Relaxed structures: P-3m1 SnSe2(0001) on C2/c LaNbO4(22-1)

4 cells of SnSe2(0001) on 1 of LaNbO4(22-1), with [1-100] along [1-10]; the film is strained by +4.4% and +0.7% in the plane and −2.2% along its normal. The learned potential PET-MAD placed the film on the substrate, for up to three pairs of terminations. DFT then relaxed up to 6 Å on each side of the interface, with the rest of the substrate held and the rest of the film rigid, and the same atoms of each slab alone.

The interface (12 La, 12 Nb, 48 O, 32 Se and 16 Sn atoms), relaxed in r2SCAN+rVV10:
120
Lattice="6.8024 0 0 -0.2877 7.8739 0 0 0 56" pbc="T T F"
O 1.873 7.774 7.329
O 0.297 2.491 8.243
O 4.849 0.397 8.412
O 4.539 3.755 8.563
Nb 5.467 2.11 8.937
La 2.167 3.86 9.023
Nb 2.239 7.867 9.022
La 5.449 6.08 9.058
O 3.094 6.147 9.42
O 2.919 1.815 9.698
O 0.496 7.464 9.721
O 0.176 4.456 10.321
O 5.694 1.825 10.763
O 5.033 6.434 11.305
O 2.733 4.317 11.352
O 2.504 7.765 11.685
Nb 3.298 6.074 11.93
La 0.306 0.206 12.018
La 3.699 2.14 12.117
Nb 0.369 4.144 12.153
O 1.194 2.456 12.534
O 0.948 5.864 12.735
O 5.445 3.862 12.755
O 5.133 0.619 13.448
O 3.536 5.842 13.747
O 3.213 2.645 14.438
O 0.923 0.578 14.455
O 0.655 4.026 14.679
Nb 1.478 2.327 15.006
La 4.968 4.301 15.108
La 1.587 6.273 15.167
Nb 5.365 0.374 15.27
O 5.901 6.549 15.597
O 3.631 0.056 15.838
O 5.92 2.123 15.821
O 3.02 4.733 16.529
O 1.71 2.082 16.827
O 5.612 4.692 17.535
O 1.099 6.758 17.518
O 5.631 0.266 17.759
Nb 6.166 6.441 18.086
La 3.142 0.541 18.189
La 6.564 2.513 18.248
Nb 3.252 4.487 18.35
O 4.075 2.789 18.677
O 1.517 4.17 18.918
O 3.806 6.236 18.901
O 1.194 0.972 19.609
O 6.399 6.195 19.908
O 3.777 0.957 20.646
O 6.092 2.923 20.625
O 3.537 4.359 20.832
Nb 4.362 2.678 21.233
La 1.046 4.65 21.235
La 4.433 6.632 21.336
Nb 1.435 0.745 21.431
O 1.942 6.918 21.724
O 2.004 2.483 22.014
O 6.507 0.4 22.058
O 5.815 4.983 22.537
O 4.55 2.383 23.073
O 1.789 4.97 23.618
O 3.949 7.21 23.694
O 1.689 0.656 23.954
Nb 2.188 6.775 24.273
La 6.106 0.751 24.362
La 2.569 2.946 24.408
Nb 6.057 4.716 24.356
O 0.138 3.05 24.713
O -0.074 6.412 24.868
O 4.407 4.467 25.063
O 2.468 6.72 26.015
Se 4.692 2.535 27.397
Se 1.344 0.769 27.47
Se 1.239 4.559 27.456
Se 4.654 6.614 27.455
Sn 3.512 4.598 28.921
Sn 3.698 0.675 29.014
Sn 0.241 2.625 29.032
Sn 0.012 6.601 29
Se 2.518 2.66 30.543
Se 5.747 4.573 30.495
Se 2.297 6.572 30.481
Se 5.937 0.684 30.588
Se 1.399 0.677 33.493
Se 4.729 2.646 33.493
Se 1.255 4.614 33.493
Se 4.585 6.582 33.493
Sn 3.667 0.683 35.037
Sn 0.194 2.651 35.037
Sn 3.523 4.62 35.037
Sn 0.05 6.588 35.037
Se 5.933 0.692 36.581
Se 2.46 2.661 36.581
Se 5.789 4.629 36.581
Se 2.316 6.598 36.581
Se 1.399 0.677 39.574
Se 4.729 2.646 39.574
Se 1.255 4.614 39.574
Se 4.585 6.582 39.574
Sn 3.667 0.683 41.118
Sn 0.194 2.651 41.118
Sn 3.523 4.62 41.118
Sn 0.05 6.588 41.118
Se 5.933 0.692 42.661
Se 2.46 2.661 42.661
Se 5.789 4.629 42.661
Se 2.316 6.598 42.661
Se 1.391 0.692 45.618
Se 4.721 2.66 45.618
Se 1.247 4.629 45.618
Se 4.577 6.597 45.618
Sn 3.655 0.7 47.161
Sn 0.182 2.669 47.161
Sn 3.511 4.637 47.161
Sn 0.038 6.606 47.161
Se 5.921 0.709 48.696
Se 2.448 2.677 48.696
Se 5.778 4.646 48.696
Se 2.305 6.614 48.696

The strained slab of P-3m1 SnSe2(0001) alone (32 Se and 16 Sn atoms), relaxed in r2SCAN+rVV10:
48
Lattice="6.8024 0 0 -0.2877 7.8739 0 0 0 34.56" pbc="T T F"
Se 1.407 0.653 6.662
Se 4.734 2.622 6.662
Se 1.263 4.591 6.663
Se 4.591 6.559 6.663
Sn 3.673 0.663 8.197
Sn 0.2 2.63 8.196
Sn 3.529 4.599 8.198
Sn 0.056 6.568 8.197
Se 5.937 0.672 9.739
Se 2.463 2.639 9.74
Se 5.793 4.607 9.74
Se 2.32 6.577 9.741
Se 1.395 0.67 12.695
Se 4.725 2.638 12.695
Se 1.252 4.607 12.695
Se 4.581 6.575 12.695
Sn 3.663 0.675 14.239
Sn 0.19 2.644 14.239
Sn 3.519 4.612 14.239
Sn 0.046 6.581 14.239
Se 5.929 0.685 15.783
Se 2.456 2.653 15.783
Se 5.785 4.622 15.783
Se 2.312 6.59 15.783
Se 1.395 0.67 18.776
Se 4.725 2.638 18.776
Se 1.252 4.607 18.776
Se 4.581 6.575 18.776
Sn 3.663 0.675 20.32
Sn 0.19 2.644 20.32
Sn 3.519 4.612 20.32
Sn 0.046 6.581 20.32
Se 5.929 0.685 21.863
Se 2.456 2.653 21.863
Se 5.785 4.622 21.863
Se 2.312 6.59 21.863
Se 1.387 0.685 24.82
Se 4.717 2.653 24.82
Se 1.244 4.621 24.82
Se 4.573 6.59 24.82
Sn 3.651 0.693 26.363
Sn 0.178 2.661 26.363
Sn 3.507 4.63 26.363
Sn 0.034 6.598 26.363
Se 5.918 0.702 27.898
Se 2.445 2.67 27.898
Se 5.774 4.639 27.898
Se 2.301 6.607 27.898
